Relaxed surfaces of HfZrPd2Au4 (P2/c)

Miller indices refer to the conventional cell with roughly a = 7.5 Å, b = 5.0 Å, c = 7.5 Å, beta = 99.6°. A slab's termination, or an adsorbate's site, needn't be the most stable one. Unless it was free, the lattice is the bulk crystal's, which may come from another functional.

A (010) slab (16 Au, 4 Hf, 8 Pd and 4 Zr atoms), relaxed in RPBE:
32
Lattice="7.6105 0 0 1.3541 7.4895 0 0 0 23.5708" pbc="T T F"
Au 6.835 0.914 7.547
Au 1.481 2.797 7.531
Au 3.678 4.693 7.531
Au 5.935 6.575 7.547
Pd 4.149 1.861 8.398
Pd 8.621 5.628 8.398
Hf 1.903 0 8.501
Zr 6.385 3.745 8.465
Hf 5.708 0 9.967
Zr 2.58 3.745 9.959
Pd 0.342 1.864 10.085
Pd 4.817 5.625 10.085
Au 3.035 0.939 10.944
Au 5.262 2.798 10.936
Au 7.508 4.691 10.936
Au 2.124 6.551 10.944
Au 6.84 0.939 12.627
Au 1.457 2.798 12.635
Au 3.703 4.691 12.635
Au 5.93 6.551 12.627
Pd 4.147 1.864 13.486
Pd 8.623 5.625 13.486
Hf 1.903 0 13.604
Zr 6.385 3.745 13.612
Hf 5.708 0 15.069
Zr 2.58 3.745 15.106
Pd 0.344 1.861 15.173
Pd 4.816 5.628 15.173
Au 3.03 0.914 16.024
Au 5.286 2.797 16.039
Au 7.483 4.693 16.039
Au 2.13 6.575 16.024

A (010) slab with H added as an adsorbate (16 Au, 1 H, 4 Hf, 8 Pd and 4 Zr atoms), relaxed in RPBE with the first 20 atoms held:
33
Lattice="7.6105 0 0 1.3541 7.4895 0 0 0 23.5708" pbc="T T F"
Au 6.835 0.914 6.297
Au 1.481 2.797 6.281
Au 3.678 4.693 6.281
Au 5.935 6.575 6.297
Pd 4.149 1.861 7.148
Pd 8.621 5.628 7.148
Zr 6.385 3.745 7.215
Hf 1.903 0 7.251
Hf 5.708 0 8.717
Zr 2.58 3.745 8.709
Pd 0.342 1.864 8.835
Pd 4.817 5.625 8.835
Au 3.035 0.939 9.694
Au 5.262 2.798 9.686
Au 7.508 4.691 9.686
Au 2.124 6.551 9.694
Au 6.84 0.939 11.377
Au 1.457 2.798 11.385
Au 3.703 4.691 11.385
Au 5.93 6.551 11.377
Pd 4.154 1.865 12.226
Pd 1.03 5.631 12.221
Hf 1.896 0.012 12.318
Zr 6.4 3.747 12.33
Hf 5.735 0.008 13.811
Pd 0.376 1.845 13.922
Zr 2.589 3.701 13.863
Pd 4.832 5.656 13.922
Au 3.022 0.954 14.767
Au 5.324 2.752 14.77
Au 7.481 4.678 14.757
Au 2.076 6.593 14.754
H 3.497 5.275 15.092

A (010) slab with H added as an adsorbate (16 Au, 1 H, 4 Hf, 8 Pd and 4 Zr atoms), relaxed in RPBE with the first 20 atoms held:
33
Lattice="7.6105 0 0 1.3541 7.4895 0 0 0 23.5708" pbc="T T F"
Au 6.835 0.914 6.297
Au 1.481 2.797 6.281
Au 3.678 4.693 6.281
Au 5.935 6.575 6.297
Pd 4.149 1.861 7.148
Pd 8.621 5.628 7.148
Zr 6.385 3.745 7.215
Hf 1.903 0 7.251
Hf 5.708 0 8.717
Zr 2.58 3.745 8.709
Pd 0.342 1.864 8.835
Pd 4.817 5.625 8.835
Au 3.035 0.939 9.694
Au 5.262 2.798 9.686
Au 7.508 4.691 9.686
Au 2.124 6.551 9.694
Au 6.84 0.939 11.377
Au 1.457 2.798 11.385
Au 3.703 4.691 11.385
Au 5.93 6.551 11.377
Pd 4.155 1.867 12.227
Pd 1.02 5.644 12.221
Zr 6.391 3.762 12.328
Hf 3.269 7.481 12.318
Hf 5.679 0.003 13.819
Zr 2.59 3.76 13.85
Pd 0.372 1.873 13.932
Pd 4.809 5.66 13.917
Au 3.067 0.902 14.763
Au 5.244 2.85 14.768
Au 7.477 4.689 14.756
Au 2.151 6.512 14.755
H 7.297 0.652 15.088

A (010) slab with H added as an adsorbate (16 Au, 1 H, 4 Hf, 8 Pd and 4 Zr atoms), relaxed in RPBE with the first 20 atoms held:
33
Lattice="7.6105 0 0 1.3541 7.4895 0 0 0 23.5708" pbc="T T F"
Au 6.835 0.914 6.297
Au 1.481 2.797 6.281
Au 3.678 4.693 6.281
Au 5.935 6.575 6.297
Pd 4.149 1.861 7.148
Pd 8.621 5.628 7.148
Zr 6.385 3.745 7.215
Hf 1.903 0 7.251
Hf 5.708 0 8.717
Zr 2.58 3.745 8.709
Pd 0.342 1.864 8.835
Pd 4.817 5.625 8.835
Au 3.035 0.939 9.694
Au 5.262 2.798 9.686
Au 7.508 4.691 9.686
Au 2.124 6.551 9.694
Au 6.84 0.939 11.377
Au 1.457 2.798 11.385
Au 3.703 4.691 11.385
Au 5.93 6.551 11.377
Pd 4.158 1.88 12.222
Pd 1.019 5.633 12.225
Hf 1.906 0.012 12.322
Zr 6.397 3.736 12.319
Hf 5.725 0.024 13.813
Pd 7.941 1.899 13.924
Zr 2.545 3.759 13.864
Pd 4.852 5.633 13.924
Au 3.019 0.914 14.738
Au 5.297 2.742 14.771
Au 7.526 4.677 14.778
Au 2.099 6.621 14.754
H 4.252 4.375 15.081

A (010) slab with H added as an adsorbate (16 Au, 1 H, 4 Hf, 8 Pd and 4 Zr atoms), relaxed in RPBE with the first 20 atoms held:
33
Lattice="7.6105 0 0 1.3541 7.4895 0 0 0 23.5708" pbc="T T F"
Au 6.835 0.914 6.297
Au 1.481 2.797 6.281
Au 3.678 4.693 6.281
Au 5.935 6.575 6.297
Pd 4.149 1.861 7.148
Pd 8.621 5.628 7.148
Zr 6.385 3.745 7.215
Hf 1.903 0 7.251
Hf 5.708 0 8.717
Zr 2.58 3.745 8.709
Pd 0.342 1.864 8.835
Pd 4.817 5.625 8.835
Au 3.035 0.939 9.694
Au 5.262 2.798 9.686
Au 7.508 4.691 9.686
Au 2.124 6.551 9.694
Au 6.84 0.939 11.377
Au 1.457 2.798 11.385
Au 3.703 4.691 11.385
Au 5.93 6.551 11.377
Hf 1.903 0 12.33
Pd 4.146 1.864 12.253
Zr 6.385 3.745 12.337
Pd 8.624 5.626 12.253
Hf 5.708 0 13.928
Pd 0.347 1.864 13.891
Zr 2.58 3.745 13.85
Pd 4.812 5.626 13.891
Au 3.006 0.932 14.769
Au 5.27 2.828 14.783
Au 7.499 4.662 14.783
Au 2.154 6.557 14.769
H 5.708 0 15.82
